Relaxed structures: Pnma BaBr2(100) on Ia-3 In2O3(110)

3 cells of BaBr2(100) on 2 of In2O3(110), with [001] along [001]; the film is strained by +2.3% and −3.1% in the plane and +0.8% along its normal. The learned potential PET-MAD placed the film on the substrate, for up to three pairs of terminations. DFT then relaxed up to 6 Å on each side of the interface, with the rest of the substrate held and the rest of the film rigid, and the same atoms of each slab alone.

The interface (30 Ba, 60 Br, 96 In and 144 O atoms), relaxed in r2SCAN+rVV10:
330
Lattice="5.8603 8.2877 0 -11.7205 8.2877 0 0 0 56" pbc="T T F"
O -0.819 2.082 7.043
O -3.553 4.043 6.985
O -3.749 10.369 7.043
O -6.483 12.331 6.985
O -6.125 6.654 7.214
O 2.666 6.654 7.214
O -8.45 10.033 7.215
O 0.341 10.033 7.215
In 1.256 2.319 7.283
In -1.674 10.606 7.283
In -1.455 4.167 7.405
In -7.332 8.286 7.397
In 1.458 8.286 7.397
In -4.385 12.454 7.405
O 0.714 4.318 7.497
O -2.014 6.248 7.517
O -2.216 12.606 7.497
O -4.945 14.536 7.517
In -4.141 6.015 7.574
In -7.071 14.303 7.574
In -7.147 11.259 8.726
In 1.644 11.259 8.726
O -8.372 7.234 8.912
O 0.418 7.234 8.912
In -7.124 5.467 8.987
In 1.667 5.467 8.987
O -6.305 9.247 8.97
O 2.485 9.247 8.97
O -10.742 9.484 9.007
O -1.951 9.484 9.007
In -1.257 1.316 9.061
In -4.188 9.604 9.061
O -5.062 4.884 9.216
O -3.89 7.501 9.21
O 4.901 7.501 9.21
O -7.992 13.172 9.216
O -2.092 3.355 9.292
In -1.678 7.342 9.307
O -5.022 11.643 9.292
In -4.608 15.63 9.307
O 0.862 4.142 10.506
O -2.068 12.43 10.506
In -7.53 8.429 10.643
In 1.261 8.429 10.643
O -8.1 10.582 10.566
O 0.691 10.582 10.566
O -2.258 5.861 10.81
O -5.188 14.149 10.81
In -4.413 6.213 10.87
In 4.378 6.213 10.87
O -6.556 6.554 10.906
O 2.234 6.554 10.906
In -10.249 10.348 10.904
In -1.459 10.348 10.904
O -0.678 1.843 11.138
In -1.255 3.996 11.12
O -3.608 10.131 11.138
In -4.185 12.284 11.12
O -9.623 8.263 11.191
O -0.832 8.263 11.191
In -7.129 5.041 12.411
In 1.662 5.041 12.411
O -3.783 7.531 12.489
O 5.007 7.531 12.489
O -6.713 9.043 12.492
O 2.077 9.043 12.492
O -4.903 4.938 12.552
O -7.833 13.225 12.552
In -1.662 6.974 12.652
In -7.522 11.118 12.652
In 1.269 11.118 12.652
In -4.592 15.261 12.652
O 1.973 2.9 12.812
O -2.501 3.239 12.752
O -0.429 5.159 12.816
O -0.957 11.188 12.812
O -5.431 11.527 12.752
O -3.36 13.447 12.816
In -1.662 1.175 12.893
In -4.592 9.463 12.893
O -9.481 8.175 14.123
O -0.69 8.175 14.123
O -6.818 6.181 14.187
O 1.973 6.181 14.187
In -4.592 6.355 14.206
In 4.199 6.355 14.206
O -0.429 2.224 14.383
In -1.465 4.144 14.446
In -7.325 8.288 14.446
In 1.465 8.288 14.446
O -3.359 10.512 14.383
In -4.395 12.431 14.446
O -2.501 6.064 14.51
O -5.431 14.351 14.51
In -10.059 10.221 14.687
In -1.269 10.221 14.687
O -7.833 10.394 14.706
O 0.957 10.394 14.706
O -5.17 8.401 14.77
O 3.62 8.401 14.77
In -10.059 7.113 16
In -1.269 7.113 16
O -2.501 3.129 16.077
O -0.429 5.049 16.141
O -4.903 5.387 16.081
O -5.431 11.416 16.077
O -3.36 13.336 16.141
O -7.833 13.675 16.081
In -1.269 1.314 16.241
In -7.129 5.458 16.241
In 1.662 5.458 16.241
In -4.199 9.601 16.241
O 1.973 3.35 16.34
O -0.957 11.638 16.34
O -7.937 7.533 16.4
O 0.853 7.533 16.4
O -10.867 9.045 16.404
O -2.077 9.045 16.404
In -4.592 3.247 16.481
In -7.522 11.534 16.481
O -5.007 8.286 17.712
O 3.783 8.286 17.712
In -1.662 4.283 17.794
O -2.24 6.439 17.776
In -4.592 12.57 17.794
O -5.17 14.727 17.776
In 1.465 2.072 18.035
In -4.395 6.216 18.035
In 4.395 6.216 18.035
O -8.1 10.023 17.971
O 0.69 10.023 17.971
In -1.465 10.36 18.035
O -0.69 2.408 18.099
O -3.62 10.696 18.099
O -6.551 5.992 18.295
O 2.24 5.992 18.295
In -7.129 8.149 18.276
In 1.662 8.149 18.276
O -3.783 4.146 18.358
O -6.714 12.434 18.358
In -1.269 0.897 19.589
In -4.199 9.185 19.589
O 2.077 3.387 19.666
O -0.853 4.899 19.67
O -10.763 9.082 19.73
O -1.973 9.082 19.73
O -0.853 11.675 19.666
O -3.783 13.186 19.67
In -1.662 6.974 19.829
In -7.522 11.118 19.829
In 1.269 11.118 19.829
In -4.592 15.261 19.829
O -8.361 7.383 19.929
O 0.429 7.383 19.929
O -3.887 7.044 19.989
O 4.903 7.044 19.989
O -6.29 9.303 19.993
O 2.501 9.303 19.993
In -7.522 5.319 20.07
In 1.269 5.319 20.07
O -3.62 4.031 21.3
O -6.551 12.319 21.3
O -0.957 2.037 21.364
In 1.269 2.211 21.383
O -3.887 10.325 21.364
In -1.662 10.498 21.383
In -1.465 4.144 21.624
O -6.29 6.368 21.56
O 2.501 6.368 21.56
In -7.325 8.288 21.624
In 1.465 8.288 21.624
In -4.395 12.431 21.624
O -8.361 10.208 21.688
O 0.429 10.208 21.688
O 0.69 4.257 21.947
In -4.199 6.077 21.864
O -1.973 6.25 21.883
O -2.24 12.545 21.947
In -7.129 14.364 21.864
O -4.903 14.538 21.883
O -10.738 9.479 23.213
In -7.117 11.254 23.17
In 1.644 11.262 23.181
In -1.277 1.269 23.328
O -8.355 7.272 23.265
O 0.402 7.295 23.262
O -6.277 9.193 23.318
O 2.486 9.184 23.325
O -1.964 9.555 23.3
In -7.129 5.457 23.413
In 1.661 5.486 23.37
In -4.186 9.62 23.424
O -3.869 7.497 23.534
O 4.909 7.459 23.524
O -2.095 3.369 23.561
O -5.014 4.912 23.561
In -1.678 7.414 23.646
O -4.994 11.681 23.607
O -7.953 13.181 23.557
In -4.587 15.657 23.644
O 0.813 4.119 24.758
O -8.132 10.569 24.91
O 0.643 10.558 24.941
O -2.105 12.439 24.911
In -7.535 8.443 24.981
In 1.211 8.439 24.982
O -2.202 5.825 25.125
In -4.37 6.218 25.237
O 2.249 6.602 25.229
In -10.259 10.325 25.175
O -5.167 14.126 25.15
In -7.318 14.446 25.226
O -0.667 1.742 25.309
O -6.52 6.603 25.259
In -1.488 10.371 25.32
In -1.237 3.945 25.422
O -9.646 8.268 25.548
O -3.63 10.108 25.503
O -0.87 8.289 25.625
In -4.225 12.255 25.566
In 1.727 4.956 26.526
O -4.9 4.821 26.691
In -7.022 5.053 26.668
In 4.002 9.229 26.818
O -7.923 13.133 26.764
In -1.684 6.88 26.915
O -3.699 7.531 26.852
O 5.01 7.464 26.851
O -6.879 9.088 26.906
O 1.943 9.077 26.912
In -4.611 15.244 26.92
In -7.553 11.11 26.982
In 1.287 11.12 26.992
O 1.752 2.887 27.117
O -2.18 3.015 27.099
In -4.816 9.284 27.093
O -0.253 5.272 27.151
O -5.351 11.4 27.205
O -3.298 13.597 27.211
O -1.029 11.221 27.312
Ba -0.241 3.416 28.991
Br -6.77 6.34 29.122
Br -10.663 8.424 29.14
Ba -2.938 11.952 29.22
Br -3.719 3.175 29.606
Br -1.396 6.935 29.562
Br -8.392 11.638 29.699
Br -4.655 9.237 29.841
Ba -8 8.74 31.042
Ba -6.987 14.186 31.032
Ba -4.215 5.981 31.078
Ba 0.706 8.939 31.101
Br 3.906 8.913 31.287
Br -3.872 14.145 31.525
Br -0.636 11.756 31.655
Br 1.464 5.744 32.33
Br -2.396 8.255 32.767
Br -6.453 11.16 32.768
Br -2.663 4.112 33.25
Br -10.278 9.541 33.22
Br -6.389 6.988 33.256
Br -6.789 14.736 34.122
Br 1.076 9.192 34.176
Br -2.896 11.968 34.3
Ba -0.753 6.657 35.01
Ba -4.66 9.419 35.01
Ba 4.131 9.419 34.999
Ba -8.567 12.182 35.01
Ba 0.225 12.182 34.999
Ba -3.682 14.944 34.999
Br 0.067 3.671 35.89
Br -3.84 6.433 35.89
Br -7.746 9.196 35.89
Br 2.425 7.008 36.841
Br -1.482 9.771 36.841
Br -5.388 12.533 36.841
Br -3.404 2.895 37.316
Br -7.311 5.657 37.316
Br -11.218 8.42 37.316
Br -1.046 6.234 38.273
Br -4.953 8.997 38.273
Br -8.86 11.759 38.273
Ba -0.224 3.248 39.151
Ba -4.131 6.01 39.151
Ba -8.038 8.773 39.151
Ba 0.752 8.772 39.162
Ba -3.154 11.534 39.162
Ba -7.061 14.297 39.162
Br 3.837 8.997 40.04
Br -0.07 11.76 40.04
Br -3.977 14.522 40.04
Br 1.48 5.657 40.996
Br -2.426 8.419 40.996
Br -6.333 11.182 40.996
Br -2.458 4.248 41.472
Br -6.365 7.01 41.472
Br -10.272 9.773 41.472
Br 1.045 9.195 42.422
Br -2.862 11.957 42.422
Br -6.769 14.72 42.422
Ba -0.753 6.657 43.313
Ba -4.66 9.419 43.313
Ba 4.131 9.419 43.302
Ba -8.567 12.182 43.313
Ba 0.225 12.182 43.302
Ba -3.682 14.944 43.302
Br 0.051 3.649 44.142
Br -3.856 6.412 44.142
Br -7.763 9.174 44.142
Br 2.449 7.043 45.177
Br -1.458 9.806 45.177
Br -5.365 12.568 45.177
Br -3.401 2.91 45.745
Br -7.308 5.673 45.745
Br -11.215 8.435 45.745
Br -1.118 6.137 46.539
Br -5.025 8.899 46.539
Br -8.932 11.662 46.539
Ba -0.266 3.2 47.317
Ba -4.173 5.963 47.317
Ba -8.08 8.725 47.317
Ba 0.694 8.709 47.679
Ba -3.213 11.471 47.679
Ba -7.12 14.234 47.679
Br 3.886 9.086 48.715
Br -0.021 11.848 48.715
Br -3.927 14.611 48.715
Br 1.578 5.819 49.02
Br -2.329 8.581 49.02
Br -6.235 11.344 49.02

The strained slab of Pnma BaBr2(100) alone (30 Ba and 60 Br atoms), relaxed in r2SCAN+rVV10:
90
Lattice="5.8603 8.2877 0 -11.7205 8.2877 0 0 0 33.6" pbc="T T F"
Br -3.305 3.035 6.959
Br -7.211 5.802 6.957
Br -11.12 8.568 6.957
Br -0.974 6.335 7.303
Br -4.882 9.095 7.301
Br -8.787 11.858 7.3
Ba -0.276 3.179 8.285
Ba -4.184 5.94 8.284
Ba -8.091 8.702 8.283
Ba 0.731 8.743 8.646
Ba -3.181 11.5 8.649
Ba -7.087 14.264 8.649
Br 3.777 8.905 9.423
Br -0.134 11.668 9.422
Br -4.04 14.43 9.42
Br 1.496 5.681 10.246
Br -2.412 8.445 10.248
Br -6.318 11.207 10.247
Br -2.435 4.266 10.785
Br -6.342 7.028 10.786
Br -10.248 9.791 10.785
Br 1.045 9.189 11.827
Br -2.862 11.951 11.829
Br -6.768 14.713 11.829
Ba 4.144 9.426 12.643
Ba 0.237 12.189 12.643
Ba -3.67 14.951 12.643
Ba -0.74 6.664 12.654
Ba -4.647 9.426 12.654
Ba -8.554 12.189 12.654
Br 0.08 3.677 13.534
Br -3.827 6.44 13.534
Br -7.734 9.203 13.534
Br 2.438 7.015 14.485
Br -1.469 9.778 14.485
Br -5.376 12.54 14.485
Br -3.391 2.901 14.96
Br -7.298 5.664 14.96
Br -11.205 8.427 14.96
Br -1.034 6.241 15.916
Br -4.94 9.004 15.916
Br -8.847 11.766 15.916
Ba -0.212 3.255 16.794
Ba -4.119 6.017 16.794
Ba -8.025 8.78 16.794
Ba 0.765 8.778 16.806
Ba -3.142 11.541 16.806
Ba -7.048 14.303 16.806
Br 3.85 9.004 17.683
Br -0.057 11.767 17.683
Br -3.964 14.529 17.683
Br 1.493 5.663 18.64
Br -2.414 8.426 18.64
Br -6.321 11.189 18.64
Br -2.445 4.255 19.115
Br -6.352 7.017 19.115
Br -10.259 9.78 19.115
Br 1.057 9.202 20.066
Br -2.849 11.964 20.066
Br -6.756 14.727 20.066
Ba 4.144 9.426 20.946
Ba 0.237 12.189 20.946
Ba -3.67 14.951 20.946
Ba -0.74 6.664 20.957
Ba -4.647 9.426 20.957
Ba -8.554 12.189 20.957
Br 0.063 3.656 21.786
Br -3.844 6.418 21.786
Br -7.75 9.181 21.786
Br 2.462 7.05 22.821
Br -1.445 9.812 22.821
Br -5.352 12.575 22.821
Br -3.388 2.917 23.389
Br -7.295 5.679 23.389
Br -11.202 8.442 23.389
Br -1.105 6.144 24.183
Br -5.012 8.906 24.183
Br -8.919 11.669 24.183
Ba -0.253 3.207 24.96
Ba -4.16 5.97 24.96
Ba -8.067 8.732 24.96
Ba 0.707 8.715 25.323
Ba -3.2 11.478 25.323
Ba -7.107 14.24 25.323
Br 3.899 9.092 26.358
Br -0.008 11.855 26.358
Br -3.915 14.618 26.358
Br 1.591 5.826 26.663
Br -2.316 8.588 26.663
Br -6.223 11.351 26.663

The interface (30 Ba, 60 Br, 96 In and 144 O atoms), relaxed in r2SCAN+rVV10:
330
Lattice="5.8603 8.2877 0 -11.7205 8.2877 0 0 0 56" pbc="T T F"
O 0.902 1.306 7.041
O -8.47 7.02 7.033
O 0.32 7.02 7.033
O -2.028 9.594 7.041
O -6.302 9.345 7.142
O 2.488 9.345 7.142
O -5.127 4.838 7.212
O -8.057 13.126 7.212
In -1.245 1.299 7.342
In -3.992 3.086 7.258
O -1.945 3.384 7.288
In -7.1 5.518 7.307
In 1.691 5.518 7.307
O -3.79 7.516 7.332
O 5 7.516 7.332
In -4.175 9.586 7.342
In -6.922 11.373 7.258
O -4.875 11.672 7.288
In -10.474 7.495 7.479
In -1.684 7.495 7.479
O 0.865 4.147 8.622
O -2.065 12.435 8.622
In -7.508 8.443 8.658
In 1.282 8.443 8.658
O -8.117 10.607 8.778
O 0.674 10.607 8.778
O -2.239 5.867 8.91
In -4.367 6.233 8.898
O -5.169 14.155 8.91
In -7.297 14.521 8.898
In 1.469 2.082 8.956
In -1.461 10.369 8.956
O -6.5 6.598 9.053
O 2.29 6.598 9.053
In -1.246 4.022 9.206
In -4.176 12.309 9.206
O -0.659 1.901 9.339
O -9.587 8.3 9.309
O -0.797 8.3 9.309
O -3.589 10.189 9.339
In -7.112 5.042 10.543
In 1.678 5.042 10.543
O -4.901 4.952 10.618
O -3.775 7.529 10.602
O 5.016 7.529 10.602
O -6.718 9.045 10.598
O 2.072 9.045 10.598
O -7.832 13.239 10.618
In -1.663 6.976 10.768
In -7.524 11.123 10.805
In 1.266 11.123 10.805
In -4.593 15.264 10.768
O 1.969 2.919 10.932
O -2.512 3.258 10.87
O -0.416 5.165 10.919
O -0.962 11.207 10.932
O -5.442 11.546 10.87
O -3.346 13.452 10.919
In -4.609 9.459 11.029
In 4.182 9.459 11.029
O -9.481 8.175 12.232
O -0.69 8.175 12.232
O -6.818 6.181 12.296
O 1.973 6.181 12.296
In -4.592 6.355 12.315
In 4.199 6.355 12.315
O -0.429 2.224 12.492
O -3.359 10.512 12.492
In -1.465 4.144 12.556
O -2.501 6.064 12.619
In -7.325 8.288 12.556
In 1.465 8.288 12.556
In -4.395 12.431 12.556
O -5.431 14.351 12.619
In -10.059 10.221 12.796
In -1.269 10.221 12.796
O -7.833 10.394 12.815
O 0.957 10.394 12.815
O -5.17 8.401 12.879
O 3.62 8.401 12.879
In -10.059 7.113 14.109
In -1.269 7.113 14.109
O -2.501 3.129 14.186
O -0.429 5.049 14.25
O -4.903 5.387 14.19
O -5.431 11.416 14.186
O -3.36 13.336 14.25
O -7.833 13.675 14.19
In -1.269 1.314 14.35
In -7.129 5.458 14.35
In 1.662 5.458 14.35
In -4.199 9.601 14.35
O 1.973 3.35 14.45
O -0.957 11.638 14.45
O -7.937 7.533 14.51
O 0.853 7.533 14.51
O -10.867 9.045 14.513
O -2.077 9.045 14.513
In -4.592 3.247 14.59
In -7.522 11.534 14.59
O -5.007 8.286 15.821
O 3.783 8.286 15.821
In -1.662 4.283 15.903
O -2.24 6.439 15.885
In -4.592 12.57 15.903
O -5.17 14.727 15.885
In 1.465 2.072 16.144
In -4.395 6.216 16.144
In 4.395 6.216 16.144
O -8.1 10.023 16.08
O 0.69 10.023 16.08
In -1.465 10.36 16.144
O -0.69 2.408 16.208
O -3.62 10.696 16.208
O -6.551 5.992 16.404
O 2.24 5.992 16.404
In -7.129 8.149 16.385
In 1.662 8.149 16.385
O -3.783 4.146 16.468
O -6.714 12.434 16.468
In -1.269 0.897 17.698
In -4.199 9.185 17.698
O 2.077 3.387 17.775
O -0.853 4.899 17.779
O -10.763 9.082 17.839
O -1.973 9.082 17.839
O -0.853 11.675 17.775
O -3.783 13.186 17.779
In -1.662 6.974 17.938
In -7.522 11.118 17.938
In 1.269 11.118 17.938
In -4.592 15.261 17.938
O -8.361 7.383 18.038
O 0.429 7.383 18.038
O -3.887 7.044 18.098
O 4.903 7.044 18.098
O -6.29 9.303 18.102
O 2.501 9.303 18.102
In -7.522 5.319 18.179
In 1.269 5.319 18.179
O -3.62 4.031 19.41
O -6.551 12.319 19.41
O -0.957 2.037 19.473
In 1.269 2.211 19.492
O -3.887 10.325 19.473
In -1.662 10.498 19.492
In -1.465 4.144 19.733
O -6.29 6.368 19.669
O 2.501 6.368 19.669
In -7.325 8.288 19.733
In 1.465 8.288 19.733
In -4.395 12.431 19.733
O -8.361 10.208 19.797
O 0.429 10.208 19.797
In -4.199 6.077 19.973
O -1.973 6.25 19.992
In -7.129 14.364 19.973
O -4.903 14.538 19.992
O 0.69 4.257 20.056
O -2.24 12.545 20.056
In -4.199 2.969 21.286
In -7.129 11.257 21.286
O -8.361 7.272 21.364
O 0.429 7.272 21.364
O -6.29 9.192 21.427
O 2.501 9.192 21.427
O -10.763 9.531 21.367
O -1.973 9.531 21.367
In -1.269 1.314 21.527
In -7.129 5.458 21.527
In 1.662 5.458 21.527
In -4.199 9.601 21.527
O -3.887 7.494 21.627
O 4.903 7.494 21.627
O -2.077 3.389 21.687
O -5.007 4.901 21.691
O -5.007 11.677 21.687
O -7.937 13.189 21.691
In -10.452 7.391 21.768
In -1.662 7.391 21.768
O 0.836 4.157 22.951
O -8.109 10.571 23.039
O -2.074 12.449 23.02
In -7.525 8.423 23.074
In 1.253 8.443 23.077
O 0.695 10.587 23.072
In 1.456 2.078 23.26
O -2.257 5.884 23.28
In -4.398 6.219 23.33
O 2.268 6.587 23.34
In -1.461 10.367 23.307
O -5.146 14.157 23.271
In -7.299 14.502 23.28
O -6.543 6.557 23.375
In -1.261 4.014 23.521
O -0.698 1.859 23.584
O -3.616 10.136 23.617
In -4.178 12.279 23.55
O -9.656 8.287 23.655
O -0.873 8.284 23.661
In 1.704 5.092 24.812
In -7.115 5.073 24.91
O 5.022 7.548 24.914
O -6.683 9.061 24.924
O -7.819 13.207 24.913
O -4.91 4.917 25.002
O -3.8 7.564 25.009
O 2.069 9.053 24.951
O 1.896 2.959 25.146
In -7.537 11.119 25.078
O -2.46 3.184 25.243
O -0.366 5.191 25.2
In -1.684 6.97 25.174
In 1.267 11.105 25.191
O -5.435 11.492 25.207
In -4.604 15.239 25.167
O -0.955 11.198 25.252
O -3.358 13.448 25.318
In 4.193 9.444 25.372
In -4.573 9.483 25.476
In 4.15 6.394 26.534
O 2.064 6.199 26.579
O -6.764 6.252 26.641
O -9.516 8.148 26.597
O -0.694 8.115 26.64
In -1.323 4.181 26.734
In -4.63 6.387 26.652
O -2.579 5.803 26.797
In -7.378 8.291 26.808
In -4.47 12.425 26.817
In 1.43 8.211 26.863
In -10.05 10.127 26.857
O -3.319 10.65 26.939
O -5.594 14.176 26.925
O -0.404 2.194 26.953
In -1.257 10.085 26.991
O -7.989 10.469 27.064
O 3.601 8.4 27.222
O -5.261 8.457 27.344
O 0.886 10.331 27.252
Br 0.125 4.277 29.064
Ba -1.771 1.409 29.269
Br -4.223 5.794 29.346
Br -5.552 12.131 29.428
Br -8.268 8.801 29.536
Br -1.776 9.558 29.673
Br 1.902 7.324 29.782
Ba -5.031 8.9 29.816
Ba -8.79 11.904 30.786
Ba -1.11 6.569 30.927
Ba -4.114 14.714 31.003
Ba 0.037 11.841 31.084
Br 0.641 1.177 31.427
Br -2.684 3.643 31.605
Br -6.847 6.501 31.675
Br -3.274 11.685 32.542
Br -7.109 14.188 32.461
Br 0.442 8.916 32.722
Br 0.713 4.74 33.015
Br -3.397 7.418 33.054
Br -7.357 10.17 33.101
Br -1.771 1.34 34.15
Br -9.627 6.93 34.092
Br -5.655 4.131 34.166
Ba -2.605 4.358 34.919
Ba -6.512 7.121 34.919
Ba 2.278 7.121 34.93
Ba -10.419 9.883 34.919
Ba -1.629 9.883 34.93
Ba -5.536 12.646 34.93
Br -0.809 6.897 35.81
Br -4.716 9.66 35.81
Br -8.623 12.422 35.81
Br 1.549 10.235 36.761
Br -2.358 12.997 36.761
Br -6.265 15.76 36.761
Br -0.374 3.358 37.236
Br -4.28 6.121 37.236
Br -8.187 8.884 37.236
Br 1.984 6.698 38.192
Br -1.923 9.461 38.192
Br -5.83 12.223 38.192
Ba -1.101 6.474 39.07
Ba -5.008 9.237 39.07
Ba 3.783 9.236 39.082
Ba -8.915 11.999 39.07
Ba -0.124 11.998 39.082
Ba -4.031 14.761 39.082
Br -2.9 3.936 39.959
Br -6.807 6.699 39.959
Br -10.713 9.461 39.959
Br 0.604 8.883 40.916
Br -3.303 11.646 40.916
Br -7.21 14.408 40.916
Br 0.572 4.712 41.391
Br -3.334 7.474 41.391
Br -7.241 10.237 41.391
Br -1.785 1.371 42.342
Br -5.692 4.134 42.342
Br -9.599 6.896 42.342
Ba -2.605 4.358 43.222
Ba -6.512 7.121 43.222
Ba 2.278 7.121 43.233
Ba -10.419 9.883 43.222
Ba -1.629 9.883 43.233
Ba -5.536 12.646 43.233
Br -0.826 6.876 44.062
Br -4.733 9.638 44.062
Br -8.639 12.401 44.062
Br 1.572 10.27 45.097
Br -2.334 13.032 45.097
Br -6.241 15.795 45.097
Br -0.371 3.374 45.665
Br -4.278 6.136 45.665
Br -8.184 8.899 45.665
Br 1.913 6.601 46.459
Br -1.994 9.363 46.459
Br -5.901 12.126 46.459
Ba -1.142 6.427 47.236
Ba -5.049 9.189 47.236
Ba -8.956 11.952 47.236
Ba 3.724 9.172 47.599
Ba -0.183 11.935 47.599
Ba -4.089 14.697 47.599
Br -2.851 4.024 48.634
Br -6.757 6.787 48.634
Br -10.664 9.55 48.634
Br 0.702 9.045 48.939
Br -3.205 11.808 48.939
Br -7.112 14.57 48.939
